Relaxed point defects in ZnO (Fm-3m)

Each is one defect in a periodic cell, named by the atoms that it adds and removes. Nearby atoms may have rearranged, and its site needn't be the most stable one. Unless it was free, the lattice is the bulk crystal's, which may come from another functional.

One interstitial H atom (HO36Zn36, charge +1), loosely relaxed in HSE06:
73
Lattice="0 -4.2675 8.5349 8.5349 0 4.2675 -4.2675 8.5349 0" pbc="T T T"
O -2.111 4.239 0.012
H 0.268 1.554 0.575
O 0.006 0.103 2.023
Zn 2.117 0.017 2.116
O 4.257 0.01 2.13
O 2.079 2.143 2.099
Zn -2.133 4.266 2.137
Zn 2.142 4.253 2.136
O -2.143 6.412 2.123
Zn 0.002 6.413 2.147
O -0.001 4.269 2.157
Zn -0.026 2.213 2.399
O 6.43 -0.011 4.248
O -4.251 6.409 4.239
Zn 0.01 -0.013 4.296
O 2.118 0.004 4.256
Zn 4.268 -0.01 4.267
Zn 2.156 2.119 4.296
O 4.266 2.112 4.267
Zn 6.362 2.118 4.271
O 2.123 4.234 4.276
Zn 4.277 4.223 4.27
O -2.123 4.262 4.279
Zn 0 4.295 4.319
O 4.269 6.293 4.271
Zn -2.122 6.402 4.259
O 0 6.411 4.265
Zn 2.114 6.357 4.263
O 0.001 2.124 4.375
Zn 0.021 -2.163 6.335
O 2.146 -2.131 6.4
O 0.011 -0.031 6.439
Zn 2.138 -0.005 6.406
O 4.289 -0.005 6.396
Zn 6.431 0.007 6.388
O -2.136 2.12 6.435
Zn 0.01 2.124 6.445
O 2.147 2.119 6.425
Zn 4.281 2.118 6.418
O 6.434 2.136 6.406
O 4.279 4.238 6.411
Zn -2.122 4.264 6.41
O 0.012 4.279 6.43
Zn 2.149 4.254 6.414
Zn 0.03 6.409 6.394
O 2.167 6.403 6.387
Zn 4.278 6.377 6.408
O -0.024 -2.071 8.464
Zn 2.276 -2.107 8.502
O 4.318 -2.138 8.535
Zn 6.421 -2.139 8.532
O 2.148 -0.011 8.541
Zn 4.305 -0.003 8.528
O 6.442 -0.001 8.53
Zn -2.116 2.104 8.543
Zn 2.154 2.129 8.545
O 4.285 2.113 8.543
Zn 4.279 4.246 8.531
O -2.183 4.303 8.521
Zn 0.011 4.261 8.544
O 2.154 4.261 8.542
Zn 0.022 0.054 8.567
O 0.004 2.148 8.557
Zn 6.387 2.127 8.579
Zn 4.272 2.073 10.643
Zn 4.278 -2.144 10.672
O 6.426 -2.148 10.671
O 4.281 -0.038 10.662
Zn 6.425 -0.025 10.685
O 2.143 2.118 10.674
O 4.278 4.247 10.666
Zn 2.134 4.262 10.661
Zn 4.243 4.001 12.716

One interstitial H atom (HO36Zn36, atomic moments summing to 0.7 μB), loosely relaxed in HSE06:
73
Lattice="0 -4.2675 8.5349 8.5349 0 4.2675 -4.2675 8.5349 0" pbc="T T T"
O -2.112 4.24 0.012
H 0.272 1.558 0.579
O 0.005 0.094 2.03
Zn 2.115 0.016 2.116
O 2.087 2.143 2.102
Zn -2.136 4.264 2.138
Zn 2.143 4.252 2.137
O -2.144 6.409 2.122
Zn 0.001 6.411 2.146
O -0.002 4.264 2.153
Zn -0.023 2.204 2.397
O 6.428 -0.008 4.247
O -4.252 6.407 4.238
Zn 0.009 -0.014 4.296
O 2.118 0.006 4.259
Zn 4.267 -0.01 4.266
Zn 2.154 2.123 4.298
O 4.262 2.114 4.267
Zn 6.357 2.117 4.272
O 2.122 4.236 4.276
Zn 4.276 4.224 4.272
O -2.122 4.261 4.281
Zn 0 4.294 4.318
O 4.27 6.294 4.271
Zn -2.122 6.403 4.26
O 0.001 6.41 4.265
Zn 2.115 6.359 4.265
O 0.001 2.122 4.375
Zn 0.021 -2.162 6.33
O 2.146 -2.129 6.402
O 0.011 -0.03 6.439
Zn 2.139 -0.003 6.406
O 4.29 -0.005 6.398
Zn 6.433 0.004 6.389
O -2.136 2.12 6.434
Zn 0.01 2.125 6.443
O 2.147 2.119 6.426
Zn 4.28 2.117 6.417
O 6.431 2.135 6.406
O 4.277 4.236 6.413
Zn -2.121 4.264 6.411
O 0.012 4.28 6.427
Zn 2.147 4.254 6.413
Zn 0.031 6.409 6.394
O 2.165 6.401 6.389
Zn 4.275 6.373 6.408
O -0.034 -2.058 8.453
Zn 2.279 -2.11 8.506
O 4.32 -2.137 8.535
Zn 6.421 -2.139 8.532
O 2.146 -0.013 8.541
Zn 4.304 -0.003 8.529
O 6.439 -0.001 8.532
Zn -2.115 2.105 8.542
Zn 2.154 2.128 8.545
O 4.285 2.112 8.543
Zn 4.279 4.246 8.532
O -2.176 4.301 8.52
Zn 0.014 4.262 8.541
O 2.156 4.26 8.542
Zn 0.021 0.06 8.566
O 0.006 2.149 8.553
Zn 6.388 2.127 8.578
Zn 4.273 2.075 10.643
O 4.258 -4.259 10.663
Zn 4.281 -2.144 10.672
O 6.427 -2.147 10.672
O 4.282 -0.037 10.662
Zn 6.425 -0.024 10.684
O 2.144 2.118 10.675
O 4.276 4.249 10.668
Zn 2.133 4.262 10.66
Zn 4.245 4.006 12.725

One interstitial H atom (HO36Zn36, charge -1), loosely relaxed in HSE06:
73
Lattice="0 -4.2675 8.5349 8.5349 0 4.2675 -4.2675 8.5349 0" pbc="T T T"
Zn 2.125 0.01 2.125
Zn -0.003 2.132 2.133
O 2.172 2.134 2.133
Zn -2.143 4.276 2.142
O 0 4.331 2.094
O -2.143 6.406 2.127
Zn -0.006 6.425 2.12
O 0.012 8.529 2.148
O -0.022 -0.024 2.169
Zn 2.158 4.274 2.163
O 0.049 2.305 4.136
Zn -0.004 -0.022 4.235
O 2.086 -0.003 4.236
Zn 4.245 0.012 4.239
O -2.166 4.281 4.238
O 2.17 4.297 4.238
O -0.008 6.395 4.243
O 6.381 0.009 4.269
O 4.26 2.142 4.262
Zn 6.403 2.149 4.27
Zn 2.13 2.151 4.253
Zn -0.008 4.311 4.261
Zn 4.278 4.281 4.267
Zn -2.144 6.4 4.267
Zn 2.13 6.409 4.253
O 4.25 6.432 4.283
Zn 4.27 8.521 4.273
H -0.924 0.766 5.388
O 4.187 0.002 6.307
Zn 6.367 0.001 6.338
Zn 0.017 -2.152 6.427
O 2.206 -2.223 6.398
Zn 2.181 -0.017 6.406
Zn -0.01 2.071 6.371
O 2.112 2.149 6.385
Zn 4.263 2.14 6.396
O 6.37 2.165 6.394
O -2.244 2.269 6.442
O 0.02 4.224 6.385
Zn -2.126 4.277 6.393
Zn 2.122 4.26 6.389
O 4.252 4.285 6.388
Zn 0.012 6.39 6.4
O 2.106 6.364 6.358
Zn 4.251 6.399 6.396
O 0.287 -0.222 6.736
O 6.185 -0.063 8.318
O 4.25 -2.193 8.534
Zn 2.127 -2.129 8.535
Zn 6.378 -2.116 8.512
O 8.513 -2.107 8.533
O -2.139 0.018 8.526
Zn 4.24 0.004 8.539
Zn -2.14 2.149 8.534
Zn 2.133 2.139 8.526
Zn 6.418 2.093 8.542
O 0.008 2.167 8.506
O 4.261 2.178 8.515
Zn -0.007 4.263 8.512
O 2.138 4.288 8.535
Zn 4.262 4.275 8.533
O -0.002 -2.222 8.635
Zn 0.023 -0.003 8.626
O 2.247 0.009 8.647
O -2.136 4.269 8.576
Zn 4.269 -2.121 10.658
O 6.392 -2.089 10.672
O 4.326 0.018 10.7
Zn 6.415 0.008 10.675
O 2.145 2.162 10.667
Zn 4.245 2.155 10.661
Zn 2.125 4.289 10.657
O 4.219 4.326 10.67
